Relaxed crystal structures

CaCuFe2O5 (P21/m), relaxed in r2SCAN:
{"group": "P2_1/m", "cell": {"a": 3.044, "b": 12.317, "c": 5.349, "beta": 109.75}, "sites": [["Ca", "2e", 0.5127, 0.25, 0.0605], ["Cu", "2a", 0, 0, 0], ["Fe", "4f", 0.2616, 0.1081, 0.5474], ["O", "2e", 0.1955, 0.25, 0.4044], ["O", "4f", 0.6196, 0.0547, 0.308], ["O", "4f", 0.9073, 0.1337, 0.8164]]}

Cu2O(SeO4) (C2/m), relaxed in r2SCAN:
{"group": "C2/m", "cell": {"a": 9.45, "b": 6.396, "c": 7.875, "beta": 121.88}, "sites": [["Cu", "4e", 0.25, 0.25, 0], ["Cu", "4i", 0.0653, 0, 0.2088], ["Se", "4i", 0.0991, 0.5, 0.3164], ["O", "4i", 0.1528, 0, 0.0258], ["O", "4i", 0.2015, 0.5, 0.2026], ["O", "4i", 0.2122, 0.5, 0.5613], ["O", "8j", 0.9767, 0.2885, 0.2512]]}

Cu2O(SeO3) (R3m), relaxed in r2SCAN:
{"group": "R3m", "cell": {"a": 6.232, "c": 16.532}, "sites": [["Cu", "3a", 0, 0, 0], ["Cu", "9b", 0.1564, 0.8436, 0.8214], ["Se", "3a", 0, 0, 0.4248], ["Se", "3a", 0, 0, 0.6364], ["O", "3a", 0, 0, 0.1237], ["O", "3a", 0, 0, 0.882], ["O", "9b", 0.1336, 0.8664, 0.4793], ["O", "9b", 0.1424, 0.8576, 0.683]]}

Cu3FeO4 (Ibam), relaxed in r2SCAN:
{"group": "Ibam", "cell": {"a": 7.291, "b": 7.809, "c": 6.086}, "sites": [["Fe", "4c", 0, 0, 0], ["Cu", "4d", 0.5, 0, 0], ["Cu", "8e", 0.25, 0.25, 0.25], ["O", "8g", 0, 0.1697, 0.25], ["O", "8j", 0.2714, 0.0914, 0]]}

CuFe5O8 (F-43m), relaxed in r2SCAN:
{"group": "F-43m", "cell": {"a": 8.394}, "sites": [["Cu", "4a", 0, 0, 0], ["Fe", "4c", 0.25, 0.25, 0.25], ["Fe", "16e", 0.6272, 0.6272, 0.6272], ["O", "16e", 0.8652, 0.8652, 0.8652], ["O", "16e", 0.3809, 0.3809, 0.3809]]}
